Relaxed structures: Mg(0001) on BeO(10−10) (wurtzite structure)

The metal film is strained to fit the substrate, and the learned potential PET-MAD placed it. DFT then relaxed the substrate's upper half and the film's two nearest planes, with the rest of the film rigid.

The interface (48 Be, 32 Mg and 48 O atoms), relaxed in r2SCAN+rVV10:
128
Lattice="5.3734 0 0 0 13.0873 0 0 0 29.3694" pbc="T T F"
O 2.686 2.053 5.5
O 5.372 2.053 5.5
O 2.686 6.415 5.5
O 5.372 6.415 5.5
O 2.686 10.778 5.5
O 5.372 10.778 5.5
Be 0 3.52 5.75
Be 2.686 3.52 5.75
Be 0 7.883 5.75
Be 2.686 7.883 5.75
Be 0 12.245 5.75
Be 2.686 12.245 5.75
Be 1.343 1.495 6.079
Be 4.029 1.495 6.079
Be 1.343 5.857 6.079
Be 4.029 5.857 6.079
Be 1.343 10.22 6.079
Be 4.029 10.22 6.079
O 1.342 4.211 6.15
O 4.029 4.211 6.15
O 1.342 8.573 6.15
O 4.029 8.573 6.15
O 1.342 12.936 6.15
O 4.029 12.936 6.15
Be 1.343 0.046 7.84
Be 4.03 0.046 7.84
O 1.343 1.653 7.819
O 4.03 1.653 7.819
Be 1.343 4.408 7.84
Be 4.03 4.408 7.84
O 1.343 6.016 7.819
O 4.03 6.016 7.819
Be 1.343 8.771 7.84
Be 4.03 8.771 7.84
O 1.343 10.378 7.819
O 4.03 10.378 7.819
Be 0 2.186 8.544
Be 2.687 2.186 8.544
O 0 3.834 8.544
O 2.687 3.834 8.544
Be 0 6.549 8.544
Be 2.687 6.549 8.544
O 0 8.196 8.544
O 2.687 8.196 8.544
Be 0 10.911 8.544
Be 2.687 10.911 8.544
O 0 12.559 8.544
O 2.687 12.559 8.544
Be 2.685 0.008 10.133
Be 5.372 0.008 10.145
O 2.685 1.65 10.126
O 5.371 1.652 10.13
Be 2.685 4.376 10.13
Be 5.372 4.373 10.14
O 2.685 6.017 10.132
O 5.371 6.012 10.14
Be 2.685 8.731 10.147
Be 5.372 8.733 10.136
O 2.685 10.373 10.14
O 5.372 10.378 10.135
Be 1.343 2.212 10.827
Be 4.026 2.211 10.828
Be 1.344 6.569 10.845
Be 4.025 6.569 10.845
Be 1.34 10.938 10.842
Be 4.03 10.938 10.842
O 1.349 3.837 10.851
O 4.019 3.836 10.851
O 1.332 8.194 10.863
O 4.037 8.194 10.863
O 1.35 12.56 10.86
O 4.02 12.56 10.86
O 1.339 2.029 12.489
O 4.026 2.029 12.492
O 1.35 6.385 12.522
O 4.016 6.385 12.522
O 1.337 10.758 12.517
O 4.031 10.758 12.517
Be 1.329 3.677 12.554
Be 4.034 3.679 12.551
Be 1.347 8.037 12.572
Be 4.018 8.037 12.571
Be 1.339 12.408 12.578
Be 4.029 12.408 12.578
Be 2.682 1.407 13.021
Be 5.37 1.373 13
Be 5.37 5.738 13.009
Be 2.684 10.099 12.995
O 5.367 4.24 13.132
Be 2.683 5.739 13.096
O 2.683 8.605 13.135
Be 5.371 10.127 13.072
O 5.37 12.961 13.143
O 2.68 4.196 13.252
O 5.369 8.589 13.259
O 2.684 12.977 13.251
Mg 2.694 3.64 15.427
Mg 2.678 0.142 15.534
Mg 5.343 8.419 15.463
Mg 0.101 1.945 16.12
Mg 5.364 5.215 16.112
Mg 2.672 6.815 16.136
Mg 5.353 11.644 16.071
Mg 2.668 10.058 16.165
Mg 3.397 1.911 18.472
Mg 0.76 0.252 18.599
Mg 0.76 3.56 18.634
Mg 3.422 5.131 18.6
Mg 0.74 6.848 18.622
Mg 3.469 8.443 18.629
Mg 0.733 10.056 18.628
Mg 3.427 11.769 18.597
Mg 2.642 0.27 21.192
Mg 5.329 1.906 21.192
Mg 2.642 3.542 21.192
Mg 5.329 5.178 21.192
Mg 2.642 6.814 21.192
Mg 5.329 8.449 21.192
Mg 2.642 10.085 21.192
Mg 5.329 11.721 21.192
Mg 0.851 0.27 23.755
Mg 3.538 1.906 23.755
Mg 0.851 3.542 23.755
Mg 3.538 5.178 23.755
Mg 0.851 6.814 23.755
Mg 3.538 8.449 23.755
Mg 0.851 10.085 23.755
Mg 3.538 11.721 23.755

The substrate's slab alone (48 Be and 48 O atoms), relaxed in r2SCAN+rVV10:
96
Lattice="5.3734 0 0 0 13.0873 0 0 0 29.3694" pbc="T T F"
O 2.686 2.053 5.5
O 5.372 2.053 5.5
O 2.686 6.415 5.5
O 5.372 6.415 5.5
O 2.686 10.778 5.5
O 5.372 10.778 5.5
Be 0 3.52 5.75
Be 2.686 3.52 5.75
Be 0 7.883 5.75
Be 2.686 7.883 5.75
Be 0 12.245 5.75
Be 2.686 12.245 5.75
Be 1.343 1.495 6.079
Be 4.029 1.495 6.079
Be 1.343 5.857 6.079
Be 4.029 5.857 6.079
Be 1.343 10.22 6.079
Be 4.029 10.22 6.079
O 1.342 4.211 6.15
O 4.029 4.211 6.15
O 1.342 8.573 6.15
O 4.029 8.573 6.15
O 1.342 12.936 6.15
O 4.029 12.936 6.15
Be 1.343 0.046 7.84
Be 4.03 0.046 7.84
O 1.343 1.653 7.819
O 4.03 1.653 7.819
Be 1.343 4.408 7.84
Be 4.03 4.408 7.84
O 1.343 6.016 7.819
O 4.03 6.016 7.819
Be 1.343 8.771 7.84
Be 4.03 8.771 7.84
O 1.343 10.378 7.819
O 4.03 10.378 7.819
Be 0 2.186 8.544
Be 2.687 2.186 8.544
O 0 3.834 8.544
O 2.687 3.834 8.544
Be 0 6.549 8.544
Be 2.687 6.549 8.544
O 0 8.196 8.544
O 2.687 8.196 8.544
Be 0 10.911 8.544
Be 2.687 10.911 8.544
O 0 12.559 8.544
O 2.687 12.559 8.544
Be 2.684 0.004 10.136
Be 5.371 0.004 10.136
O 2.684 1.651 10.136
O 5.371 1.651 10.136
Be 2.684 4.367 10.136
Be 5.371 4.367 10.136
O 2.684 6.013 10.136
O 5.371 6.013 10.136
Be 2.684 8.729 10.136
Be 5.371 8.729 10.136
O 2.684 10.376 10.136
O 5.371 10.376 10.136
Be 1.341 2.225 10.828
Be 4.027 2.225 10.828
O 1.341 3.831 10.845
O 4.027 3.831 10.845
Be 1.341 6.587 10.828
Be 4.027 6.587 10.828
O 1.341 8.193 10.845
O 4.027 8.193 10.845
Be 1.341 10.95 10.828
Be 4.027 10.95 10.828
O 1.341 12.556 10.845
O 4.027 12.556 10.845
O 1.34 2.026 12.523
O 4.026 2.026 12.523
O 1.34 6.389 12.523
O 4.026 6.389 12.523
O 1.34 10.751 12.523
O 4.026 10.751 12.523
Be 1.34 3.671 12.6
Be 4.026 3.671 12.6
Be 1.34 8.033 12.6
Be 4.026 8.033 12.6
Be 1.339 12.396 12.6
Be 4.026 12.396 12.6
Be 2.683 1.335 12.916
Be 5.37 1.335 12.916
Be 2.683 5.698 12.916
Be 5.37 5.698 12.916
Be 2.683 10.06 12.916
Be 5.37 10.06 12.916
O 2.683 4.232 13.167
O 5.37 4.232 13.167
O 2.683 8.594 13.167
O 5.37 8.594 13.167
O 2.683 12.957 13.167
O 5.37 12.957 13.167

The strained film alone (32 Mg atoms), relaxed in r2SCAN+rVV10:
32
Lattice="5.3734 0 0 0 13.0873 0 0 0 29.3694" pbc="T T F"
Mg 2.833 0.44 15.334
Mg 0.146 2.076 15.334
Mg 2.833 3.712 15.334
Mg 0.146 5.348 15.334
Mg 2.833 6.983 15.334
Mg 0.146 8.619 15.334
Mg 2.833 10.255 15.334
Mg 0.146 11.891 15.334
Mg 0.95 0.438 17.95
Mg 3.637 2.074 17.95
Mg 0.95 3.71 17.95
Mg 3.637 5.346 17.95
Mg 0.95 6.982 17.95
Mg 3.637 8.618 17.95
Mg 0.95 10.254 17.95
Mg 3.637 11.889 17.95
Mg 2.816 0.44 20.561
Mg 0.129 2.075 20.561
Mg 2.816 3.711 20.561
Mg 0.129 5.347 20.561
Mg 2.816 6.983 20.561
Mg 0.129 8.619 20.561
Mg 2.816 10.255 20.561
Mg 0.129 11.891 20.561
Mg 1.025 0.44 23.124
Mg 3.712 2.075 23.124
Mg 1.025 3.711 23.124
Mg 3.712 5.347 23.124
Mg 1.025 6.983 23.124
Mg 3.712 8.619 23.124
Mg 1.025 10.255 23.124
Mg 3.712 11.891 23.124
